Relaxed structures from a DFT study of interstitial H next to interstitial H in BN (P63/mmc); at the measured lattice

They can include metastable forms, forms that only their symmetry keeps from distorting, and reference structures, such as a clean host or a free molecule. Many lattices were held, and may come from another functional. Learned potentials proposed many of the starting structures, and made any amorphous part.

A supercell with the defect (84 B, 2 H and 84 N atoms, charge -1, net moment 1 μB), relaxed in HSE06:
170
Lattice="-8.764 6.5056 -6.661 -8.764 6.5056 6.661 8.764 6.5056 -6.661" pbc="T T T"
N 0.004 11.593 -11.612
B -1.245 12.315 -11.632
N -1.246 13.762 -11.635
B -1.254 9.37 -8.35
N -2.508 10.093 -8.356
N -0.004 10.092 -8.369
N 2.499 10.093 -8.357
B -2.508 11.538 -8.361
B -0.004 11.537 -8.36
N -1.258 12.262 -8.377
B -1.258 13.705 -8.367
N -2.51 14.429 -8.353
B -6.262 9.363 -8.312
B -3.758 9.368 -8.339
B 1.245 9.37 -8.35
B 3.749 9.368 -8.339
N -5.01 10.09 -8.334
B -5.012 11.535 -8.334
N -6.265 12.254 -8.31
N -3.761 12.26 -8.349
B -6.268 13.701 -8.269
B -3.764 13.706 -8.337
N -5.015 14.426 -8.299
B -5.023 15.875 -8.279
N -6.27 16.593 -8.207
N 0.005 11.627 -5.379
N -1.266 9.419 -5.153
N 1.275 9.419 -5.154
B -1.234 12.325 -5.225
B -1.253 7.992 -5.084
B 1.262 7.992 -5.084
N -3.758 9.425 -5.056
N 3.767 9.426 -5.057
B -2.496 10.144 -5.116
B 2.506 10.144 -5.117
N -2.494 11.598 -5.119
N -1.248 13.776 -5.141
B -2.496 14.49 -5.056
N -6.256 5.087 -4.966
N -3.753 5.09 -4.988
N -1.248 5.095 -5.009
N 1.257 5.095 -5.008
N 3.762 5.09 -4.987
N 6.265 5.087 -4.964
B -7.51 5.809 -4.971
B -5.006 5.811 -4.983
B -2.501 5.816 -5.011
B 0.004 5.824 -5.018
B 2.51 5.816 -5.01
B 5.015 5.811 -4.982
N -7.508 7.256 -4.974
N -5.007 7.256 -4.995
N -2.505 7.257 -5.041
N 0.004 7.263 -5.048
N 2.514 7.257 -5.041
N 5.016 7.256 -4.994
B -8.759 7.979 -4.978
B -6.257 7.979 -4.989
B -3.754 7.981 -5.031
B 3.763 7.981 -5.03
B 6.267 7.979 -4.989
N -8.759 9.426 -4.979
N -6.257 9.426 -4.992
B -10.011 10.149 -4.983
B -7.507 10.149 -4.982
B -5.003 10.149 -5.018
B 0.005 10.179 -4.985
N -10.012 11.594 -4.976
N -7.506 11.595 -4.976
N -5 11.595 -5.008
B -8.759 12.317 -4.968
B -6.251 12.317 -4.982
B -3.741 12.316 -5.046
N -8.759 13.762 -4.955
N -6.253 13.762 -4.969
N -3.749 13.764 -5.026
B -10.013 14.486 -4.954
B -7.506 14.486 -4.955
B -5 14.485 -4.986
N -5.002 15.931 -4.973
B -8.76 16.654 -4.961
B -6.256 16.653 -4.961
N -10.013 15.929 -4.943
N -7.506 15.929 -4.945
H 0.004 10.442 -3.602
H -0.004 11.246 -3.061
B -2.51 2.858 -1.652
N -3.762 3.584 -1.674
N -1.257 3.579 -1.653
N 1.248 3.579 -1.653
B -6.265 5.032 -1.701
B -3.76 5.029 -1.673
N -7.515 5.756 -1.716
N -5.011 5.755 -1.689
B -7.515 7.2 -1.706
B -5.009 7.2 -1.676
N -8.768 7.923 -1.705
N -6.263 7.923 -1.692
B -11.277 9.368 -1.679
B -8.768 9.368 -1.692
B -6.261 9.368 -1.678
N -12.527 10.09 -1.654
N -10.021 10.091 -1.685
N -7.516 10.091 -1.684
N -5.009 10.09 -1.652
B -10.02 11.537 -1.678
B -7.517 11.536 -1.678
B -0.005 11.507 -1.678
N -11.271 12.259 -1.668
N -8.768 12.259 -1.681
N -6.266 12.259 -1.667
B -11.271 13.706 -1.672
B -8.768 13.706 -1.682
B -6.267 13.706 -1.672
N -12.521 14.429 -1.666
N -10.019 14.429 -1.686
N -7.518 14.429 -1.686
N -5.016 14.429 -1.665
B -0.004 2.85 -1.644
B -1.256 5.024 -1.643
B 1.247 5.024 -1.643
N -2.508 5.749 -1.649
N -0.004 5.745 -1.621
B -2.505 7.195 -1.607
B -0.005 7.191 -1.552
N -3.758 7.921 -1.636
B -3.75 9.37 -1.615
B -12.525 11.536 -1.643
B -5.012 11.537 -1.642
N -13.77 12.26 -1.606
N -3.767 12.26 -1.604
B -13.774 13.704 -1.63
B -3.763 13.704 -1.63
B -1.262 13.693 -1.578
N -15.023 14.428 -1.619
N -2.514 14.428 -1.62
N -1.258 7.909 -1.522
N 1.248 7.909 -1.524
N -2.503 10.087 -1.543
B -15.032 11.541 -1.547
B -2.506 11.541 -1.545
N -1.275 12.266 -1.509
B -1.243 9.36 -1.439
B 1.234 9.36 -1.44
N -0.004 10.059 -1.286
B -7.521 5.82 1.436
N -6.261 5.092 1.541
N -7.507 7.27 1.521
B -3.752 3.643 1.642
B -5.014 5.81 1.615
N -5.006 7.259 1.636
B -8.759 7.988 1.551
B -6.259 7.984 1.606
N -11.263 9.431 1.647
N -8.759 9.434 1.62
N -6.256 9.431 1.649
B -10.011 10.156 1.642
B -7.508 10.156 1.643
N -2.498 2.92 1.668
N -3.755 5.09 1.653
B -2.504 5.811 1.679
N -2.502 7.256 1.693
B -3.755 7.979 1.676
N -3.753 9.425 1.689
B -2.499 10.148 1.702
B -12.515 10.15 1.672
B -5.004 10.15 1.674
N -8.768 7.916 5.047
B -7.511 7.187 5.083
N -7.498 5.761 5.152
